Relaxed crystal structures

BaCuFeF7 (Cc), relaxed in r2SCAN:
{"group": "Cc", "cell": {"a": 10.64, "b": 9.891, "c": 5.72, "beta": 117.97}, "sites": [["Ba", "4a", 0, 0.3149, 0.75], ["Cu", "4a", 0.1898, 0.0947, 0.3713], ["Fe", "4a", 0.3149, 0.387, 0.6199], ["F", "4a", 0.1261, 0.0681, 0.958], ["F", "4a", 0.3747, 0.4639, -0.0237], ["F", "4a", 0.0095, 0.1843, 0.2674], ["F", "4a", 0.3746, 0.0377, 0.4788], ["F", "4a", 0.1345, 0.4619, 0.5137], ["F", "4a", 0.2587, 0.2811, 0.298], ["F", "4a", 0.2641, 0.2332, 0.7589]]}

BaCr2F7 (Cc), relaxed in r2SCAN:
{"group": "Cc", "cell": {"a": 10.766, "b": 10.112, "c": 5.646, "beta": 117.54}, "sites": [["Ba", "4a", 0, 0.3213, 0.75], ["Cr", "4a", 0.1825, 0.0922, 0.3696], ["Cr", "4a", 0.3115, 0.3861, 0.6207], ["F", "4a", 0.1143, 0.0768, 0.9274], ["F", "4a", 0.3701, 0.48, 0.9515], ["F", "4a", -0.0006, 0.1871, 0.2689], ["F", "4a", 0.3689, 0.0306, 0.4609], ["F", "4a", 0.1315, 0.4565, 0.4959], ["F", "4a", 0.2538, 0.2741, 0.3114], ["F", "4a", 0.2624, 0.2478, 0.7831]]}

BaCr2F7 (C2), relaxed in r2SCAN:
{"group": "C2", "cell": {"a": 10.782, "b": 9.942, "c": 5.716, "beta": 118.58}, "sites": [["Ba", "2b", 0, 0.315, 0.5], ["Ba", "2a", 0, 0.6766, 0], ["Cr", "4c", 0.1864, 0.1002, 0.1196], ["Cr", "4c", 0.3134, 0.3866, 0.3749], ["F", "4c", 0.133, 0.052, 0.7261], ["F", "4c", 0.1208, 0.9426, 0.2655], ["F", "2a", 0, 0.1856, 0], ["F", "2b", 0, 0.8058, 0.5], ["F", "4c", 0.3739, 0.0368, 0.2306], ["F", "4c", 0.1317, 0.4535, 0.2733], ["F", "4c", 0.2567, 0.294, 0.0353], ["F", "4c", 0.2579, 0.2226, 0.483]]}

BaCrVF7 (C2), relaxed in r2SCAN:
{"group": "C2", "cell": {"a": 10.917, "b": 9.889, "c": 5.521, "beta": 117.45}, "sites": [["Ba", "2b", 0, 0.315, 0.5], ["Ba", "2a", 0, 0.672, 0], ["Cr", "4c", 0.1852, 0.1036, 0.1264], ["V", "4c", 0.3099, 0.3792, 0.3678], ["F", "4c", 0.1216, 0.0427, 0.7589], ["F", "4c", 0.1287, 0.9431, 0.2431], ["F", "2a", 0, 0.1841, 0], ["F", "2b", 0, 0.7891, 0.5], ["F", "4c", 0.3623, 0.0361, 0.2271], ["F", "4c", 0.1216, 0.4514, 0.2623], ["F", "4c", 0.2423, 0.2697, 0.0064], ["F", "4c", 0.2423, 0.2006, 0.4736]]}

BaV2F7 (C2/c), relaxed in r2SCAN:
{"group": "C2/c", "cell": {"a": 10.911, "b": 9.943, "c": 5.587, "beta": 117.85}, "sites": [["Ba", "4e", 0, 0.1785, 0.25], ["V", "8f", 0.1873, 0.3883, 0.8789], ["F", "4e", 0, 0.6936, 0.25], ["F", "8f", 0.126, 0.4472, 0.4997], ["F", "8f", 0.1286, 0.0431, 0.02], ["F", "8f", 0.2485, 0.2147, 0.7687]]}

BaTiVF7 (Cc), relaxed in r2SCAN:
{"group": "Cc", "cell": {"a": 10.994, "b": 9.759, "c": 5.737, "beta": 118.47}, "sites": [["Ba", "4a", 0, 0.3163, 0.75], ["V", "4a", 0.1958, 0.1104, 0.3811], ["Ti", "4a", 0.3156, 0.3838, 0.6171], ["F", "4a", 0.1279, 0.0577, 0.9955], ["F", "4a", 0.3765, 0.4506, 0.9918], ["F", "4a", -0.0004, 0.1942, 0.2537], ["F", "4a", 0.3871, 0.0429, 0.4862], ["F", "4a", 0.1386, 0.4544, 0.5186], ["F", "4a", 0.2593, 0.2909, 0.2648], ["F", "4a", 0.2594, 0.2143, 0.7455]]}

BaCrTiF7 (Cc), relaxed in r2SCAN:
{"group": "Cc", "cell": {"a": 10.782, "b": 9.991, "c": 5.926, "beta": 118.26}, "sites": [["Ba", "4a", 0, 0.3138, 0.75], ["Cr", "4a", 0.1947, 0.0919, 0.3821], ["Ti", "4a", 0.3194, 0.3876, 0.6356], ["F", "4a", 0.1261, 0.074, 0.9572], ["F", "4a", 0.3844, 0.4663, 0.9862], ["F", "4a", 0.0103, 0.189, 0.2827], ["F", "4a", 0.3827, 0.0297, 0.4746], ["F", "4a", 0.1436, 0.4683, 0.5273], ["F", "4a", 0.2668, 0.274, 0.3224], ["F", "4a", 0.2639, 0.2385, 0.7834]]}

Ba2V3F12 (R3), relaxed in r2SCAN:
{"group": "R3", "cell": {"a": 5.687, "c": 28.462}, "sites": [["Ba", "3a", 0, 0, 0.867], ["Ba", "3a", 0, 0, 0.7184], ["V", "3a", 0, 0, 0.0067], ["V", "3a", 0, 0, 0.5915], ["V", "3a", 0, 0, 0.4263], ["F", "9b", 0.1738, 0.8338, 0.0489], ["F", "9b", 0.8199, 0.164, 0.9686], ["F", "9b", 0.4973, 0.4938, 0.1253], ["F", "9b", 0.5235, 0.5044, 0.8879]]}

BaV2OF6 (Cc), relaxed in r2SCAN:
{"group": "Cc", "cell": {"a": 10.753, "b": 9.9, "c": 5.586, "beta": 118.16}, "sites": [["Ba", "4a", 0, 0.3092, 0.75], ["V", "4a", 0.1986, 0.1157, 0.4192], ["V", "4a", 0.306, 0.3843, 0.6329], ["F", "4a", 0.1317, 0.0475, 1.0365], ["F", "4a", 0.3726, 0.4534, 0.0114], ["F", "4a", 0.001, 0.1876, 0.2521], ["F", "4a", 0.3753, 0.0429, 0.4977], ["F", "4a", 0.1282, 0.4643, 0.5174], ["F", "4a", 0.2512, 0.2852, 0.2766], ["O", "4a", 0.2519, 0.2225, 0.7266]]}

BaV2OF6 (Cc), relaxed in r2SCAN:
{"group": "Cc", "cell": {"a": 10.889, "b": 9.811, "c": 5.566, "beta": 117.56}, "sites": [["Ba", "4a", 0, 0.3185, 0.75], ["V", "4a", 0.1886, 0.113, 0.387], ["V", "4a", 0.3161, 0.4046, 0.639], ["F", "4a", 0.13, 0.0519, 1.0062], ["O", "4a", 0.3602, 0.4613, 0.9741], ["F", "4a", -0.0005, 0.1929, 0.2625], ["F", "4a", 0.3705, 0.0433, 0.4821], ["F", "4a", 0.1243, 0.4561, 0.508], ["F", "4a", 0.2467, 0.2861, 0.2844], ["F", "4a", 0.2525, 0.2205, 0.7357]]}

BaFeCrF7 (C2), relaxed in r2SCAN:
{"group": "C2", "cell": {"a": 10.814, "b": 9.898, "c": 5.61, "beta": 118.53}, "sites": [["Ba", "2b", 0, 0.315, 0.5], ["Ba", "2a", 0, 0.6792, 0], ["Fe", "4c", 0.1894, 0.1037, 0.132], ["Cr", "4c", 0.3134, 0.386, 0.3741], ["F", "4c", 0.1323, 0.0472, 0.7335], ["F", "4c", 0.1185, 0.9425, 0.2604], ["F", "2a", 0, 0.1899, 0], ["F", "2b", 0, 0.8046, 0.5], ["F", "4c", 0.376, 0.0421, 0.2342], ["F", "4c", 0.134, 0.4541, 0.2738], ["F", "4c", 0.2539, 0.2951, 0.0294], ["F", "4c", 0.2571, 0.2229, 0.4915]]}
